Relaxed structures: Fm-3m SrF2(110) on C2/m MgV2O6(001)

4 cells of SrF2(110) on 6 of MgV2O6(001), with [1-11] along [110]; the film is strained by +4.1% and −2.0% in the plane and −0.7% along its normal. The learned potential PET-MAD placed the film on the substrate, for up to three pairs of terminations. DFT then relaxed up to 6 Å on each side of the interface, with the rest of the substrate held and the rest of the film rigid, and the same atoms of each slab alone.

The interface (72 F, 18 Mg, 108 O, 36 Sr and 36 V atoms), relaxed in r2SCAN+rVV10:
270
Lattice="-3.4688 9.2424 0 -10.4064 0 0 0 0 50.4" pbc="T T F"
O -8.671 1.05 7.022
O -5.202 1.05 7.022
O -1.734 1.05 7.022
O -10.405 5.671 7.022
O -6.937 5.671 7.022
O -3.468 5.671 7.022
V -10.403 1.285 7.669
V -6.934 1.285 7.669
V -3.466 1.285 7.669
V -12.138 5.907 7.669
V -8.669 5.907 7.669
V -5.2 5.907 7.669
O -10.402 2.837 8.147
O -6.933 2.837 8.147
O -3.464 2.837 8.147
O -12.136 7.458 8.147
O -8.668 7.458 8.147
O -5.199 7.458 8.147
O -10.403 0.369 9.069
O -6.934 0.369 9.069
O -3.466 0.369 9.069
O -12.138 4.99 9.069
O -8.669 4.99 9.069
O -5.2 4.99 9.069
Mg -10.41 3.938 9.832
Mg -6.941 3.938 9.832
Mg -3.472 3.938 9.832
Mg -12.144 8.56 9.832
Mg -8.675 8.56 9.832
Mg -5.207 8.56 9.832
O -8.671 2.803 10.536
O -5.202 2.803 10.536
O -1.733 2.803 10.536
O -10.405 7.424 10.536
O -6.936 7.424 10.536
O -3.468 7.424 10.536
O -8.671 0.354 11.574
O -5.202 0.354 11.574
O -1.733 0.354 11.574
O -10.405 4.976 11.574
O -6.936 4.976 11.574
O -3.467 4.976 11.574
V -8.67 1.974 11.98
V -5.202 1.974 11.98
V -1.733 1.974 11.98
V -10.405 6.595 11.98
V -6.936 6.595 11.98
V -3.467 6.595 11.98
O -10.406 2.224 12.525
O -6.938 2.224 12.525
O -3.469 2.224 12.525
O -12.141 6.846 12.525
O -8.672 6.846 12.525
O -5.203 6.846 12.525
O -8.672 3.664 13.274
O -5.203 3.664 13.274
O -1.734 3.664 13.274
O -10.406 8.285 13.274
O -6.938 8.285 13.274
O -3.469 8.285 13.274
V -10.406 3.927 13.808
V -6.938 3.927 13.808
V -3.469 3.927 13.808
V -12.141 8.548 13.808
V -8.672 8.548 13.808
V -5.203 8.548 13.808
O -8.672 0.936 14.204
O -5.203 0.936 14.204
O -1.734 0.936 14.204
O -10.406 5.557 14.204
O -6.938 5.557 14.204
O -3.469 5.557 14.204
O -10.406 3.097 15.265
O -6.938 3.097 15.265
O -3.469 3.097 15.265
O -12.141 7.718 15.265
O -8.672 7.718 15.265
O -5.203 7.718 15.265
Mg -8.672 1.963 15.939
Mg -5.203 1.963 15.939
Mg -1.734 1.963 15.939
Mg -10.406 6.584 15.939
Mg -6.938 6.584 15.939
Mg -3.469 6.584 15.939
O -10.406 0.829 16.612
O -6.938 0.829 16.612
O -3.469 0.829 16.612
O -12.141 5.45 16.612
O -8.672 5.45 16.612
O -5.203 5.45 16.612
O -8.672 2.989 17.673
O -5.203 2.989 17.673
O -1.734 2.989 17.673
O -10.406 7.611 17.673
O -6.938 7.611 17.673
O -3.469 7.611 17.673
V -8.672 4.62 18.069
V -5.203 4.62 18.069
V -1.734 4.62 18.069
V -10.406 9.241 18.069
V -6.938 9.241 18.069
V -3.469 9.241 18.069
O -8.672 0.262 18.603
O -5.203 0.262 18.603
O -1.734 0.262 18.603
O -10.406 4.883 18.603
O -6.938 4.883 18.603
O -3.469 4.883 18.603
O -10.406 1.701 19.352
O -6.938 1.701 19.352
O -3.469 1.701 19.352
O -12.141 6.322 19.352
O -8.672 6.322 19.352
O -5.203 6.322 19.352
V -8.666 1.983 19.847
V -1.74 1.909 19.924
V -5.2 1.987 19.907
V -3.476 6.549 19.911
V -10.405 6.586 19.871
V -6.937 6.599 19.915
O -8.665 3.61 20.222
O -10.395 8.214 20.243
O -1.767 3.533 20.315
O -3.498 8.177 20.298
O -5.193 3.59 20.351
O -6.926 8.204 20.353
O -8.637 1.171 21.304
O -10.402 5.749 21.311
O -1.755 1.062 21.369
O -5.187 1.153 21.354
O -3.513 5.727 21.365
O -6.914 5.772 21.367
Mg -12.079 4.567 22.015
Mg -8.7 4.552 21.974
Mg -13.674 9.219 21.972
Mg -10.439 9.219 21.973
Mg -3.532 0.08 22.141
Mg -5.249 4.695 22.172
O -10.397 3.399 22.608
O -12.1 8.066 22.597
O -6.967 3.542 22.705
O -8.707 8.161 22.695
O -3.583 3.592 22.986
O -5.579 8.216 23.24
O -8.832 5.614 23.643
O -10.311 0.911 23.674
O -6.993 1.027 23.668
O -12.109 5.502 23.707
O -3.581 1.181 24.012
V -10.359 2.509 24.038
V -12.019 7.12 24.027
V -7.043 2.6 24.097
O -5.304 5.797 24.117
V -8.855 7.196 24.054
V -3.571 2.764 24.417
V -5.674 7.315 24.609
O -1.496 2.69 24.825
O -8.697 2.864 24.77
O -10.4 7.477 24.848
O -5.457 2.915 24.892
O -7.413 7.357 25.087
O -13.193 7.53 25.111
F -3.317 3.575 26.113
F -5.105 8.21 26.119
Sr -1.776 1.282 27.067
Sr -11.843 8.174 27.167
F -7.806 3.608 27.326
Sr -5.416 3.575 27.331
F -11.104 5.865 27.325
Sr -8.627 5.892 27.296
F -6.127 5.873 27.277
F -9.831 0.867 27.441
F -9.45 8.162 27.369
F -4.118 1.514 27.532
F -1.014 2.524 29.035
F -2.427 0.037 29.107
F -13.081 7.138 29.072
F -7.717 0.106 29.24
Sr -5.131 0.12 29.22
Sr -8.744 2.368 29.152
F -4.205 4.673 29.168
Sr -12.095 4.835 29.229
Sr -5.192 6.982 29.205
F -6.163 2.399 29.313
F -9.555 4.719 29.293
F -7.716 7.021 29.289
F -9.61 1.289 31.201
F -4.232 1.253 31.233
Sr -1.717 1.269 31.187
F -7.779 3.555 31.239
Sr -5.181 3.551 31.244
F -2.59 3.599 31.229
F -11.259 5.926 31.221
F -6.042 5.862 31.215
Sr -12.133 8.23 31.216
F -4.289 8.171 31.225
Sr -8.645 5.876 31.255
F -9.544 8.201 31.25
F -7.762 0.103 33.245
Sr -5.183 0.11 33.245
F -2.606 0.118 33.245
F -11.231 2.414 33.245
Sr -8.652 2.42 33.245
F -6.075 2.429 33.245
Sr -12.121 4.731 33.245
F -9.544 4.739 33.245
F -4.293 4.724 33.245
F -13.012 7.05 33.245
F -7.762 7.035 33.245
Sr -5.183 7.042 33.245
F -9.544 1.273 35.272
F -4.293 1.259 35.272
Sr -1.715 1.265 35.272
F -7.762 3.569 35.272
Sr -5.183 3.576 35.272
F -2.606 3.584 35.272
F -11.231 5.88 35.272
Sr -8.652 5.886 35.272
F -6.075 5.895 35.272
Sr -12.121 8.197 35.272
F -9.544 8.205 35.272
F -4.293 8.19 35.272
F -7.762 0.103 37.299
Sr -5.183 0.11 37.299
F -2.606 0.118 37.299
F -11.231 2.414 37.299
Sr -8.652 2.42 37.299
F -6.075 2.429 37.299
Sr -12.121 4.731 37.299
F -9.544 4.739 37.299
F -4.293 4.724 37.299
F -13.012 7.05 37.299
F -7.762 7.035 37.299
Sr -5.183 7.042 37.299
F -9.541 1.277 39.34
F -4.293 1.257 39.341
Sr -1.716 1.266 39.305
F -7.762 3.567 39.341
Sr -5.185 3.576 39.305
F -2.604 3.588 39.34
F -11.231 5.878 39.341
Sr -8.654 5.887 39.305
F -6.072 5.898 39.34
Sr -12.123 8.198 39.305
F -9.541 8.209 39.34
F -4.293 8.188 39.341
F -7.761 0.107 41.327
F -2.607 0.112 41.328
F -11.229 2.417 41.327
F -6.076 2.422 41.328
F -9.545 4.733 41.328
F -4.292 4.728 41.327
F -13.014 7.044 41.328
F -7.761 7.038 41.327
Sr -5.184 0.109 41.416
Sr -8.653 2.419 41.416
Sr -12.121 4.73 41.416
Sr -5.184 7.041 41.416
Sr -1.715 1.264 43.224
Sr -5.184 3.574 43.224
Sr -8.653 5.885 43.224
Sr -12.122 8.195 43.224
F -9.616 1.21 43.345
F -2.679 3.52 43.345
F -6.147 5.831 43.345
F -9.616 8.142 43.345
F -4.219 1.32 43.351
F -7.687 3.631 43.351
F -11.156 5.941 43.351
F -4.219 8.252 43.351

The strained slab of Fm-3m SrF2(110) alone (72 F and 36 Sr atoms), relaxed in r2SCAN+rVV10:
108
Lattice="-3.4688 9.2424 0 -10.4064 0 0 0 0 30.24" pbc="T T F"
F -9.619 1.21 7.045
F -4.221 1.319 7.041
F -2.681 3.521 7.045
F -7.689 3.63 7.041
F -6.15 5.831 7.045
F -11.158 5.94 7.041
F -9.619 8.142 7.045
F -4.221 8.251 7.041
Sr -1.717 1.264 7.168
Sr -5.185 3.575 7.168
Sr -8.654 5.885 7.168
Sr -12.123 8.196 7.168
Sr -5.186 0.11 8.974
Sr -8.655 2.421 8.974
Sr -12.124 4.731 8.974
Sr -5.186 7.042 8.974
F -7.763 0.109 9.063
F -2.608 0.113 9.063
F -11.232 2.42 9.063
F -6.077 2.424 9.063
F -9.546 4.734 9.063
F -4.294 4.731 9.063
F -13.015 7.045 9.063
F -7.763 7.041 9.063
F -9.546 1.276 11.054
F -4.295 1.256 11.053
Sr -1.718 1.265 11.087
F -7.764 3.567 11.053
Sr -5.186 3.576 11.087
F -2.608 3.586 11.054
F -11.233 5.877 11.053
Sr -8.655 5.886 11.087
F -6.077 5.897 11.054
Sr -12.124 8.197 11.087
F -9.546 8.208 11.054
F -4.295 8.188 11.053
F -7.765 0.103 13.093
Sr -5.186 0.11 13.093
F -2.609 0.118 13.093
F -11.234 2.414 13.093
Sr -8.655 2.42 13.093
F -6.078 2.429 13.093
Sr -12.124 4.731 13.093
F -9.546 4.739 13.093
F -4.296 4.724 13.093
F -13.015 7.05 13.093
F -7.765 7.035 13.093
Sr -5.186 7.042 13.093
F -9.546 1.273 15.12
F -4.296 1.259 15.12
Sr -1.717 1.265 15.12
F -7.765 3.569 15.12
Sr -5.186 3.576 15.12
F -2.609 3.584 15.12
F -11.234 5.88 15.12
Sr -8.655 5.886 15.12
F -6.078 5.894 15.12
Sr -12.124 8.197 15.12
F -9.546 8.205 15.12
F -4.296 8.19 15.12
F -7.765 0.103 17.146
Sr -5.186 0.11 17.146
F -2.609 0.118 17.146
F -11.234 2.414 17.146
Sr -8.655 2.42 17.146
F -6.078 2.429 17.146
Sr -12.124 4.731 17.146
F -9.546 4.739 17.146
F -4.296 4.724 17.146
F -13.015 7.05 17.146
F -7.765 7.035 17.146
Sr -5.186 7.042 17.146
F -9.544 1.277 19.187
F -4.296 1.256 19.189
Sr -1.719 1.266 19.152
F -7.764 3.567 19.189
Sr -5.188 3.576 19.152
F -2.606 3.587 19.187
F -11.233 5.878 19.189
Sr -8.657 5.887 19.152
F -6.075 5.898 19.187
Sr -12.125 8.198 19.152
F -9.544 8.209 19.187
F -4.296 8.188 19.189
F -7.763 0.107 21.175
F -2.61 0.112 21.176
F -11.232 2.417 21.175
F -6.079 2.422 21.176
F -9.548 4.733 21.176
F -4.295 4.728 21.175
F -13.016 7.044 21.176
F -7.763 7.038 21.175
Sr -5.187 0.109 21.264
Sr -8.655 2.419 21.264
Sr -12.124 4.73 21.264
Sr -5.187 7.04 21.264
Sr -1.718 1.263 23.071
Sr -5.187 3.574 23.071
Sr -8.655 5.885 23.071
Sr -12.124 8.195 23.071
F -9.619 1.21 23.192
F -4.221 1.32 23.199
F -2.681 3.52 23.192
F -7.69 3.631 23.199
F -6.15 5.831 23.192
F -11.159 5.941 23.199
F -9.619 8.141 23.192
F -4.221 8.252 23.199
